Relaxed surfaces of TiZr3Ta16N24 (P312)

Miller indices refer to the conventional cell with roughly a = 5.2 Å, c = 20.8 Å. A slab's termination, or an adsorbate's site, needn't be the most stable one. Unless it was free, the lattice is the bulk crystal's, which may come from another functional.

A (10-14) slab (72 N, 48 Ta, 3 Ti and 9 Zr atoms), relaxed in r2SCAN with the first 44 atoms held:
132
Lattice="5.2257 0 0 0 27.5988 0 0 0 24.6605" pbc="T T F"
N 3.543 26.553 10.916
N 4.367 5.854 10.968
N 3.545 12.808 10.96
N 4.317 19.71 11.007
Ta 3.459 3.877 11.223
Ta 4.38 10.803 11.246
Ta 4.384 24.546 11.203
Ta 3.455 17.727 11.272
N 3.418 22.585 11.442
N 4.403 1.887 11.492
N 3.436 8.868 11.451
N 4.405 15.741 11.536
Ta 0 27.543 11.746
Zr 2.613 6.873 11.771
Ta 0 13.802 11.797
Ti 2.613 20.673 11.771
N 1.682 4.919 12.044
N 0.858 11.873 12.035
N 0.861 25.62 11.99
N 1.714 18.795 12.06
Ta 0.921 2.915 12.329
Ta 1.687 23.587 12.307
Ta 1.692 9.841 12.352
Ta 0.926 16.767 12.377
N 1.681 0.912 12.614
N 0.909 21.564 12.618
N 0.859 7.811 12.668
N 1.682 14.762 12.662
Ta 0 5.884 12.91
Zr 2.613 12.809 12.932
Ta 0 19.683 12.91
Zr 2.613 26.558 12.888
N 4.403 3.943 13.167
N 4.421 17.763 13.247
N 3.434 24.563 13.206
N 3.436 10.814 13.254
Ta 3.459 1.954 13.435
Ta 4.381 22.63 13.408
Ta 4.38 8.88 13.458
Ta 3.457 15.81 13.478
N 3.544 6.876 13.744
N 4.364 13.829 13.735
N 3.512 20.649 13.671
N 4.367 27.576 13.69
N 1.131 1.903 7.571
N 1.122 15.774 7.612
N 1.653 8.734 7.65
N 1.557 22.624 7.714
N 1.875 4.998 8.022
Ta 0.854 6.896 8.006
N 0.73 12.009 8
Ta 1.735 13.853 8.036
N 0.743 25.664 8.031
Ta 1.74 27.564 7.994
N 1.874 18.845 8.064
Ta 0.856 20.755 8.075
Zr 0.108 9.976 8.325
Ta 2.443 3.056 8.408
N 3.448 0.897 8.479
N 4.348 7.853 8.521
N 3.448 14.783 8.536
Ta 2.449 16.905 8.459
Ti 0.167 23.743 8.471
N 4.356 21.685 8.569
Ta 3.575 5.921 9.021
Ta 4.255 12.838 9.015
Ta 4.273 26.55 8.973
Ta 3.562 19.752 9.072
N 4.302 3.9 9.167
N 3.472 10.795 9.2
N 4.304 17.754 9.212
N 3.524 24.53 9.17
Zr 5.084 1.882 9.34
Ta 2.713 8.827 9.358
Zr 5.09 15.749 9.397
Ta 2.74 22.605 9.37
N 1.752 6.936 9.789
N 0.852 27.566 9.822
N 0.849 13.829 9.867
N 1.769 20.752 9.879
Ta 0.838 4.937 10.038
Ta 1.776 25.615 10.014
Ta 1.765 11.873 10.056
Ta 0.836 18.79 10.081
N 1.716 2.957 10.241
N 0.934 23.644 10.25
N 0.939 9.882 10.251
N 1.717 16.81 10.289
N 1.72 2.868 14.416
N 1.686 16.734 14.428
N 0.937 23.551 14.412
N 0.942 9.803 14.453
Ta 0.84 0.888 14.621
Ta 1.768 7.812 14.649
Ta 1.772 21.564 14.595
Ta 0.837 14.75 14.659
N 0.851 5.853 14.837
N 0.828 19.589 14.818
N 1.761 12.757 14.915
N 1.751 26.491 14.87
Zr 5.091 3.93 15.307
Ti 5.075 17.774 15.33
Ta 2.709 24.603 15.301
Ta 2.721 10.875 15.357
N 4.307 1.919 15.491
N 3.475 8.897 15.505
N 4.335 15.832 15.496
N 3.47 22.635 15.456
Ta 4.25 20.586 15.632
Ta 3.576 27.503 15.638
Ta 4.258 6.845 15.688
Ta 3.578 13.79 15.684
N 3.472 18.645 16.12
N 4.347 25.573 16.143
Ta 2.452 2.77 16.248
N 3.45 4.898 16.169
N 4.352 11.849 16.184
Ta 2.469 16.675 16.206
Zr 0.099 23.462 16.335
Zr 0.115 9.712 16.378
N 1.878 0.825 16.638
Ta 1.718 19.601 16.619
Ta 1.737 5.828 16.666
N 0.733 7.678 16.702
Ta 0.86 12.815 16.699
N 1.887 14.705 16.665
N 0.713 21.422 16.669
Ta 0.856 26.534 16.655
N 1.017 17.736 17
N 1.653 24.691 17.008
N 1.126 3.902 17.091
N 1.652 10.964 17.052

A (11-20) slab (96 N, 64 Ta, 4 Ti and 12 Zr atoms), relaxed in r2SCAN:
176
Lattice="9.0511 0 0 0 20.8327 0 0 0 26.3799" pbc="T T F"
Ta 3.038 7.786 7.671
Ta 6.018 7.838 7.67
Ta 3.027 18.325 7.741
Ta 6.008 18.337 7.724
Ta 0.001 7.811 7.785
Ta 0.007 18.346 7.847
N 7.49 6.543 8.307
N 1.563 9.077 8.31
N 7.49 17.039 8.311
N 4.503 6.44 8.36
N 1.598 6.471 8.362
N 7.458 9.148 8.37
N 4.551 9.179 8.362
N 4.493 16.928 8.388
N 1.599 16.98 8.402
N 7.45 19.632 8.415
N 1.602 19.597 8.453
N 4.509 19.658 8.476
Zr 6.075 5.206 9.273
Zr 2.979 10.408 9.284
Zr 6.077 15.681 9.286
Ta 2.986 5.236 9.398
Ta 6.063 10.369 9.408
Ta 2.98 15.722 9.423
Ti 3.004 20.762 9.474
Ta 6.029 20.793 9.499
N 4.527 1.246 10.045
N 4.478 3.898 9.976
N 4.574 11.718 9.991
N 4.478 14.375 9.99
N 1.629 3.912 10.123
N 7.432 11.692 10.142
N 1.618 14.392 10.141
N 1.616 1.211 10.224
N 7.455 1.221 10.226
N 7.48 3.899 10.21
Ta 1.44 7.795 10.159
Ta 4.527 7.806 10.174
Ta 7.614 7.818 10.16
N 1.575 11.711 10.224
N 7.476 14.372 10.227
Ta 1.432 18.268 10.209
Ta 4.529 18.259 10.225
Ta 7.614 18.282 10.205
Ta 0.005 2.552 10.842
Ta 0 13.038 10.857
Ta 3.077 2.572 10.956
Ta 5.977 2.567 10.977
N 3.001 6.479 10.956
N 6.096 6.475 10.978
N 2.958 9.135 10.985
N 6.052 9.129 10.964
Ta 5.978 13.026 10.967
Ta 3.076 13.056 10.966
N 2.998 16.934 10.993
N 6.095 16.928 11.005
N 2.968 19.572 11.039
N 6.088 19.584 11.047
N 9.009 6.487 11.1
N 0.045 9.124 11.105
N 9.007 16.946 11.127
N 9.04 19.594 11.162
Ta 1.474 0.018 11.925
Ti 7.595 0.026 11.929
Zr 1.474 5.177 11.918
Ta 7.567 5.168 11.854
Ta 1.49 10.433 11.868
Zr 7.579 10.427 11.932
Zr 1.47 15.639 11.949
Ta 7.559 15.643 11.882
N 2.957 1.261 12.75
N 6.097 1.254 12.742
N 9.049 1.272 12.661
N 6.091 3.876 12.688
N 9.005 3.875 12.664
N 0.051 11.735 12.682
N 2.957 11.737 12.701
N 6.096 14.328 12.71
N 8.999 14.33 12.689
N 2.987 3.881 12.765
Ta 3.073 7.808 12.76
Ta 5.981 7.797 12.761
N 6.064 11.719 12.785
N 2.99 14.344 12.792
Ta 3.07 18.265 12.792
Ta 5.975 18.256 12.784
Ta 0.001 7.801 12.87
Ta 9.043 18.267 12.894
Ta 4.517 2.565 13.486
Ta 4.527 13.031 13.51
Ta 1.449 2.576 13.596
Ta 7.595 2.568 13.588
N 7.515 6.488 13.588
N 1.538 9.114 13.595
Ta 1.455 13.036 13.619
Ta 7.598 13.025 13.62
N 7.513 16.952 13.615
N 1.571 19.578 13.637
N 7.483 19.572 13.63
N 1.571 6.505 13.67
N 4.473 6.503 13.691
N 4.576 9.098 13.698
N 7.483 9.095 13.679
N 1.565 16.957 13.692
N 4.479 16.957 13.716
N 4.523 19.561 13.719
Zr 5.996 5.194 14.431
Zr 3.053 10.406 14.448
Ta 3.033 5.19 14.497
Ta 6.015 10.399 14.512
Ta 3.042 15.665 14.526
Zr 5.999 15.655 14.462
Ti 3.07 20.806 14.451
Ta 5.999 20.815 14.455
N 4.515 1.239 15.218
N 1.563 1.249 15.333
N 7.494 1.261 15.34
N 4.481 3.887 15.253
N 4.571 11.709 15.275
N 4.483 14.346 15.28
N 1.57 3.905 15.375
N 7.523 3.898 15.386
Ta 1.453 7.806 15.413
Ta 7.602 7.777 15.414
N 1.526 11.703 15.415
N 7.484 11.698 15.395
N 1.57 14.357 15.402
N 7.527 14.354 15.424
Ta 1.451 18.266 15.403
Ta 7.603 18.26 15.424
Ta 4.525 7.795 15.522
Ta 4.531 18.281 15.538
Ta 0.004 2.574 16.155
Ta 3.088 2.551 16.175
Ta 5.957 2.564 16.171
N 6.143 6.441 16.239
N 2.951 6.461 16.153
N 2.906 9.141 16.238
N 6.101 9.122 16.156
Ta 0.001 13.026 16.206
Ta 3.089 13.015 16.22
Ta 5.965 13.038 16.221
N 2.954 16.934 16.17
N 2.929 19.612 16.154
N 6.141 19.621 16.156
N 6.154 16.921 16.256
N 0.002 19.586 16.335
N 9.004 6.458 16.39
N 0.048 9.114 16.389
N 9.003 16.935 16.404
Ta 1.504 0.04 16.881
Ti 7.529 0.071 16.905
Ta 7.506 5.111 16.957
Ta 1.538 10.464 16.972
Ta 7.512 15.597 16.982
Zr 1.551 5.151 17.094
Zr 7.505 10.425 17.096
Zr 1.549 15.627 17.107
N 6.128 1.236 17.926
N 9.034 1.175 17.904
N 2.924 1.201 17.965
N 6.125 3.853 17.978
N 9.018 3.905 17.992
N 0.025 11.654 18.018
N 2.932 11.685 18.01
N 6.124 14.362 18.018
N 9.029 14.393 18.019
N 2.964 3.794 18.068
N 6.089 11.756 18.07
N 2.964 14.29 18.073
Ta 4.532 2.487 18.533
Ta 7.553 2.508 18.639
Ta 4.527 13.022 18.595
Ta 1.482 2.496 18.655
Ta 1.492 12.995 18.71
Ta 7.564 13.047 18.709

A (10-13) slab (72 N, 48 Ta, 3 Ti and 9 Zr atoms), relaxed in r2SCAN with the first 55 atoms held:
132
Lattice="5.2257 0 0 2.6128 24.8662 0 0 0 27.9513" pbc="T T F"
N 4.294 22.039 11.674
N 4.403 0.251 11.806
Ta 6.068 11.172 11.827
Ti 5.226 14.159 11.916
N 3.544 3.235 11.975
Ta 4.299 17.119 12.047
N 0.932 6.257 12.193
Zr 5.226 20.142 12.214
Ta 6.072 23.184 12.345
N 1.792 9.241 12.361
N 4.327 12.339 12.46
N 3.521 15.158 12.632
Ta 1.767 4.31 12.752
N 6.047 18.209 12.803
Ta 2.613 7.357 12.885
N 6.98 21.26 12.868
Ta 3.539 10.374 13.052
N 0.823 2.422 13.221
Ta 2.613 13.335 13.18
N 4.367 24.237 13.157
Ta 1.768 16.323 13.269
N 3.471 5.479 13.387
N 4.295 8.427 13.61
Ta 3.459 22.313 13.681
Zr 5.226 0.49 13.812
N 1.808 11.48 13.778
N 6.125 14.397 13.801
Ta 4.305 3.51 13.98
Zr 5.226 6.529 14.146
N 3.543 17.395 14.053
N 4.403 20.379 14.22
Ta 6.07 9.577 14.274
N 6.908 23.459 14.351
N 3.472 1.542 14.572
Ta 4.384 15.447 14.613
N 0.823 4.598 14.739
Ta 5.226 18.49 14.739
N 1.752 7.65 14.802
Ta 6.147 21.513 14.909
N 4.317 10.63 15.083
N 3.418 13.538 15.119
Ta 5.226 24.533 15.076
Ta 1.767 2.71 15.207
N 6.087 16.618 15.244
N 6.907 19.568 15.466
Ta 3.455 8.701 15.618
N 4.403 22.646 15.597
Ti 2.613 11.688 15.708
N 0.931 0.764 15.766
Ta 1.687 14.648 15.838
N 3.545 3.786 15.984
Zr 2.613 17.671 16.006
Ta 3.459 20.713 16.136
N 4.405 6.771 16.152
N 1.714 9.868 16.251
N 4.204 15.427 7.662
N 3.338 18.249 7.669
Ta 3.469 13.652 8.235
Ti 2.73 16.516 8.315
Ta 7.162 19.37 8.345
N 3.724 8.712 8.477
N 4.487 11.789 8.503
N 1.733 14.639 8.593
N 6.117 17.585 8.809
N 3.339 20.583 9.045
Ta 4.346 6.868 9.156
Ta 5.068 9.927 9.167
Ta 5.337 15.691 9.305
N 3.348 5.04 9.385
Ta 6.162 12.842 9.386
N 4.276 1.774 9.486
N 0.831 7.869 9.526
Ta 4.369 18.753 9.473
N 1.693 10.894 9.798
Zr 2.73 3.079 10.015
N 4.38 13.932 10.04
N 3.548 16.835 10.044
Ta 6.092 24.859 10.065
Zr 2.478 8.938 10.246
N 6.152 19.878 10.212
Ta 1.645 6.009 10.269
N 7.104 23.003 10.32
N 1.743 1.013 10.458
Ta 3.449 12.034 10.517
N 0.858 4.015 10.736
Ta 6.988 17.915 10.827
Ta 2.612 21.155 10.764
N 3.464 7.105 10.977
N 4.333 10.107 10.991
Ta 5.339 2.087 11.16
Ta 3.585 24.023 11.206
N 1.702 13.081 11.311
N 6.038 16.003 11.329
Ta 4.378 5.195 11.439
N 3.485 19.08 11.405
Ta 4.378 1.826 16.524
N 6.144 12.691 16.482
N 3.441 15.717 16.595
N 4.357 18.795 16.65
Ta 5.346 4.941 16.807
Ta 0.978 7.891 16.76
Ta 5.125 10.76 16.944
N 6.945 21.756 16.981
N 6.074 24.773 16.987
Ta 4.4 13.864 17.075
N 0.859 3.008 17.224
N 1.748 6.018 17.493
Ta 6.054 19.83 17.452
N 4.501 8.92 17.624
N 3.524 11.904 17.569
Ta 1.644 1.011 17.693
Zr 5.088 22.932 17.717
Zr 2.737 3.943 17.945
Ta 3.477 7.045 17.897
N 6.142 14.889 17.931
N 6.941 17.912 17.953
N 4.302 20.968 18.182
Ta 2.015 12.992 18.263
N 3.449 24.016 18.43
N 4.275 5.258 18.474
N 3.35 1.975 18.571
Ta 3.551 18.995 18.603
Ta 2.617 16.108 18.664
Ta 4.351 0.139 18.8
Ta 2.451 21.919 18.806
N 3.439 14.199 19.052
N 4.331 17.162 19.344
N 7.084 20.061 19.458
N 6.348 23.161 19.486
Ta 6.084 18.203 19.75
Zr 5.168 15.274 19.756
N 6.85 16.376 20.368

A (11-21) slab (96 N, 64 Ta, 4 Ti and 12 Zr atoms), relaxed in r2SCAN with the first 76 atoms held:
176
Lattice="9.0511 0 0 -4.5256 20.9959 0 0 0 27.1223" pbc="T T F"
N 1.572 17.367 11.342
N 4.486 17.372 11.382
Ta 3.06 8.165 11.583
Ta 5.991 8.165 11.583
Ta 1.509 0.325 11.714
Ti 7.543 0.325 11.714
Ta 0 8.174 11.658
Ta -1.465 13.482 11.844
Ta 1.465 13.482 11.845
Ta 4.525 13.472 11.77
N -0.04 4.275 12.046
N 6.097 4.28 12.086
N 2.994 4.288 12.155
N 1.529 9.584 12.248
N -1.571 9.593 12.319
N -0.005 1.644 12.36
N 4.567 9.597 12.355
Zr -3.017 16.187 12.358
Ta 3.017 16.192 12.357
N 2.963 1.657 12.463
N 6.094 1.656 12.453
N 1.571 6.962 12.65
N 7.522 6.953 12.577
N 4.483 6.967 12.685
Ta -1.46 18.895 12.869
Ta 1.461 18.895 12.867
Zr 3.017 10.986 13.01
Ta 6.034 10.986 13.01
Ta 4.524 18.905 12.95
Ta 4.524 3.066 13.07
Ta 1.461 3.077 13.153
Ta 7.591 3.077 13.151
N 4.483 15.004 13.335
N -1.529 15.018 13.443
N 1.571 15.009 13.371
N -2.957 20.316 13.567
N 2.963 20.315 13.558
Ta 3.017 5.78 13.663
Zr 6.034 5.785 13.663
N -1.571 12.378 13.701
N 4.567 12.374 13.666
N -0.005 20.328 13.66
N 1.529 12.387 13.773
N -2.954 17.692 13.934
N 2.994 17.683 13.866
N -0.04 17.697 13.974
Ta -1.465 8.49 14.176
Ta 1.465 8.49 14.176
Ti 3.017 0.65 14.306
Ta 6.034 0.65 14.306
Ta 4.525 8.499 14.25
Ta 0 13.797 14.363
Ta 3.06 13.807 14.437
Ta 5.991 13.807 14.437
N 4.486 4.6 14.639
N 1.572 4.605 14.679
N 7.519 4.613 14.747
N 6.055 9.909 14.84
N 0.042 9.923 14.947
N 2.955 9.918 14.912
Ta -1.509 16.517 14.95
N 1.568 1.981 15.046
N 4.52 1.969 14.953
Zr 1.509 16.512 14.95
N 7.488 1.982 15.055
N 2.996 7.279 15.169
N 6.097 7.288 15.242
N -0.042 7.292 15.278
Ta -3.064 19.22 15.46
Ta -0.001 19.23 15.543
Ta 3.066 19.22 15.462
Zr -1.509 11.311 15.603
Ta 1.509 11.311 15.603
Ta -0.001 3.392 15.663
Ta 3.066 3.402 15.744
Ta 5.987 3.402 15.746
N 4.439 6.216 7.634
Ta -1.491 18.306 7.881
Ta 1.491 18.317 7.871
Ta 4.535 18.341 7.974
Zr 6.215 5.382 8.315
N -2.915 19.663 8.412
N -0.008 19.735 8.438
N 2.931 19.698 8.383
N 2.972 17.106 8.623
N -0.019 16.998 8.707
N -2.914 17.054 8.698
Ta 3.244 5.124 8.769
Ta -1.467 7.831 9.114
Ta 4.573 7.825 9.119
Ta 1.398 7.908 9.175
Ta 6.03 0.014 9.309
Ti -1.514 20.966 9.287
N 1.66 3.945 9.494
N 4.554 4.01 9.527
N 7.458 4.006 9.57
N 6.066 9.198 9.594
N 2.884 9.251 9.632
N 4.538 1.359 9.725
N 0.032 9.359 9.664
Zr 1.562 15.89 9.79
N 1.625 1.311 9.914
N 7.459 1.343 9.911
Ta -1.518 15.92 9.884
N 2.993 6.649 10.014
N -0.028 6.64 10.071
N 6.052 6.61 10.068
Ta -3.087 18.565 10.319
Ta 0.009 18.564 10.346
Ta 3.093 18.589 10.323
Ta 0.016 2.714 10.393
Zr -1.568 10.621 10.441
Ta 6.006 2.778 10.544
Ta 3.079 2.737 10.55
Ta 1.532 10.645 10.552
N -0.04 14.688 10.675
N -2.883 14.697 10.803
N 2.948 14.712 10.911
Ta 7.535 5.455 11.022
N 0.045 12.035 11.001
N -1.543 19.971 10.979
N 1.55 19.991 10.988
Zr 1.448 5.429 11.097
N 2.896 12.059 11.14
N 4.522 20.013 11.094
N 6.106 12.067 11.249
N -1.513 17.346 11.268
N -0.046 15.33 15.909
N -2.956 15.343 16.02
N 3.013 15.344 16.051
N -1.606 20.624 16.075
N 1.624 20.627 16.08
N 0.042 12.7 16.235
N 4.529 20.624 16.264
Zr 1.572 6.155 16.439
N 2.963 12.697 16.358
N 6.028 12.693 16.404
N -1.576 17.993 16.397
Ta 7.457 6.148 16.46
N 1.642 18.002 16.5
N 4.482 18.012 16.636
Ta 1.493 0.957 16.714
Ti 7.526 1.005 16.746
Ta 6.037 8.87 16.747
Ta 3.014 8.887 16.752
Ta 0.01 8.844 16.883
Ta -1.443 14.112 17.015
Ta 1.439 14.143 17.006
Ta 4.524 14.133 17.001
N -0.044 4.912 17.318
N 6.095 4.859 17.386
N 1.558 10.334 17.367
Ta 3.004 16.794 17.421
N 2.967 4.792 17.457
N -1.627 10.327 17.498
Zr -2.966 16.831 17.526
N -0.02 2.192 17.601
N 6.114 2.25 17.629
N -1.618 7.683 17.638
N 2.917 2.224 17.674
N 1.614 7.782 17.662
N 4.559 10.108 17.745
Ta 4.537 3.559 18.09
Ta 6.04 11.628 18.094
Ta 1.471 3.6 18.171
Ta 7.561 3.61 18.169
Zr 2.987 11.631 18.199
N 1.595 15.687 18.617
N 4.505 15.732 18.622
N -1.567 15.619 18.689
N -1.621 13.027 18.965
N 4.537 13.013 18.963
N 1.566 13.104 18.998
Ta 0.01 14.424 19.36
Ta -3.033 14.415 19.471
Ta 3.027 14.469 19.464

A (2-1-11) slab (96 N, 64 Ta, 4 Ti and 12 Zr atoms), relaxed in r2SCAN with the first 76 atoms held:
176
Lattice="9.0511 0 0 4.5256 20.9959 0 0 0 27.105" pbc="T T F"
N 7.48 8.506 11.327
N 4.567 8.502 11.363
Ta 5.987 17.709 11.562
Ta 9.05 17.699 11.646
Ta 12.117 17.709 11.565
Ta 3.017 4.479 11.688
Zr 6.034 4.484 11.688
Ta 4.525 12.401 11.753
Ta 7.586 12.392 11.827
Ta 10.516 12.391 11.827
N 4.52 0.468 11.996
N 1.568 0.456 12.089
N 7.488 0.455 12.099
N 7.519 16.289 12.231
N 4.486 3.095 12.341
Zr 3.017 9.685 12.34
Ta 6.034 9.685 12.34
N 4.486 16.275 12.339
N 10.623 16.28 12.3
N 1.572 3.09 12.381
N 7.519 3.081 12.45
N 7.488 18.915 12.582
N 10.619 18.914 12.592
N 4.52 18.902 12.685
Ta 4.525 6.969 12.928
Ta 7.586 6.979 12.854
Ta 10.516 6.979 12.854
Ta 9.05 1.671 13.035
Zr 6.034 14.886 12.993
Ta 12.068 14.891 12.993
Ta 3.066 1.661 13.116
Ta 5.987 1.661 13.119
N 4.567 10.869 13.318
N 7.48 10.864 13.354
N 10.58 10.855 13.425
N 2.996 5.559 13.517
N 9.009 5.546 13.625
N 6.097 5.55 13.59
N 4.483 13.499 13.648
Ta 6.034 20.02 13.637
Ti 12.068 20.02 13.637
N 10.623 13.495 13.683
N 6.055 8.19 13.848
N 7.522 13.486 13.756
N 2.955 8.181 13.919
N 9.093 8.176 13.955
Ta 4.524 17.374 14.238
Ta 7.591 17.384 14.157
Ta 10.512 17.384 14.155
Zr 1.509 4.159 14.281
Ta 7.543 4.154 14.28
Ta 9.051 12.076 14.346
Ta 3.06 12.066 14.42
Ta 5.991 12.066 14.42
N 9.046 0.143 14.588
N 2.963 0.13 14.691
N 6.094 0.131 14.682
N 12.045 15.964 14.824
N 9.011 2.77 14.934
Zr 7.543 9.36 14.933
Ta 10.56 9.36 14.933
N 6.097 15.955 14.892
N 9.011 15.95 14.932
N 2.994 2.756 15.042
N 6.097 2.765 14.974
N 6.094 18.589 15.184
N 12.014 18.59 15.175
N 9.046 18.577 15.278
Ta 3.06 6.653 15.446
Ta 5.991 6.654 15.446
Ta 9.051 6.644 15.52
Ta 4.524 1.346 15.628
Ta 7.543 14.566 15.586
Zr 10.56 14.561 15.585
Ta 1.461 1.336 15.711
Ta 7.591 1.336 15.709
N 4.509 19.643 7.695
Ta 7.565 7.599 7.831
Ta 10.542 7.647 7.832
Ta 4.527 7.605 7.932
N 6.131 6.202 8.34
N 9.035 6.167 8.343
N 2.965 6.278 8.295
N 6.087 8.796 8.626
N 2.93 8.862 8.68
N 9.07 8.901 8.686
Ta 5.987 20.528 8.687
Ti 12.238 20.603 8.716
Zr 1.56 4.816 9.1
Ta 4.516 18.002 9.106
Ta 7.529 4.828 9.21
Ta 7.599 18.029 9.163
Ta 10.465 18.013 9.164
N 2.945 0.769 9.54
N 6.151 0.781 9.545
N 9.087 0.772 9.486
N 9.012 3.425 9.649
N 9.022 16.499 9.618
N 6.136 16.622 9.625
N 12.004 16.67 9.558
N 6.166 3.441 9.791
Zr 7.5 9.99 9.782
N 2.951 3.417 9.9
Ta 10.567 9.958 9.864
N 6.055 19.224 10.117
N 9.033 19.237 10.078
N 12.049 19.22 10.054
Ta 3.09 7.316 10.285
Ta 5.965 7.287 10.286
Ta 9.052 7.302 10.305
Ta 4.536 2.004 10.355
Zr 10.613 15.23 10.426
Ta 1.477 1.982 10.515
Ta 7.597 2.006 10.505
Ta 7.533 15.254 10.522
N 9.094 11.195 10.669
N 2.884 11.176 10.794
N 1.57 5.875 10.938
N 7.54 5.881 10.904
N 6.103 11.162 10.899
N 4.481 5.863 11.048
N 9.005 13.84 10.991
N 6.163 13.818 11.126
Ta 10.52 20.348 11.055
Ti 7.613 20.358 11.074
N 10.568 8.518 11.242
N 12 13.801 11.232
N 9.096 10.542 15.893
N 7.471 5.243 16.038
N 2.957 10.529 16.002
N 6.039 10.53 16.032
N 1.639 5.23 16.146
N 9.008 13.175 16.219
N 4.48 5.217 16.277
N 6.089 13.18 16.342
N 10.629 7.88 16.378
N 3.024 13.178 16.386
Ti 7.486 19.635 16.397
Ta 10.596 19.646 16.354
N 7.414 7.865 16.483
N 4.568 7.854 16.613
Ta 3.006 3.803 16.738
Ta 6.041 17.022 16.723
Ta 12.068 16.99 16.721
Zr 6.076 3.823 16.835
Ta 9.044 17.033 16.857
Ta 4.529 11.739 16.982
Ta 7.612 11.732 16.988
Ta 10.494 11.76 16.997
N 9.043 20.812 17.24
N 6.106 20.884 17.33
N 12.012 20.862 17.338
Ta 6.046 9.084 17.404
N 7.483 15.573 17.352
Zr 2.967 9.043 17.51
N 10.677 15.534 17.477
N 1.604 2.476 17.636
N 4.5 2.519 17.627
N 7.452 18.173 17.582
N 10.661 18.151 17.608
N 7.503 2.424 17.693
N 4.493 15.773 17.722
Ta 3.044 1.065 18.128
Ta 6.003 1.064 18.138
Ta 9.055 1.089 18.052
Ta 12.06 14.243 18.076
Zr 6.06 14.254 18.178
N 4.548 10.14 18.606
N 7.457 10.188 18.596
N 10.618 10.254 18.669
N 10.672 12.847 18.947
N 4.516 12.863 18.942
N 7.484 12.775 18.976
Ta 9.043 11.453 19.341
Ta 6.027 11.407 19.446
Ta 3.036 11.457 19.452
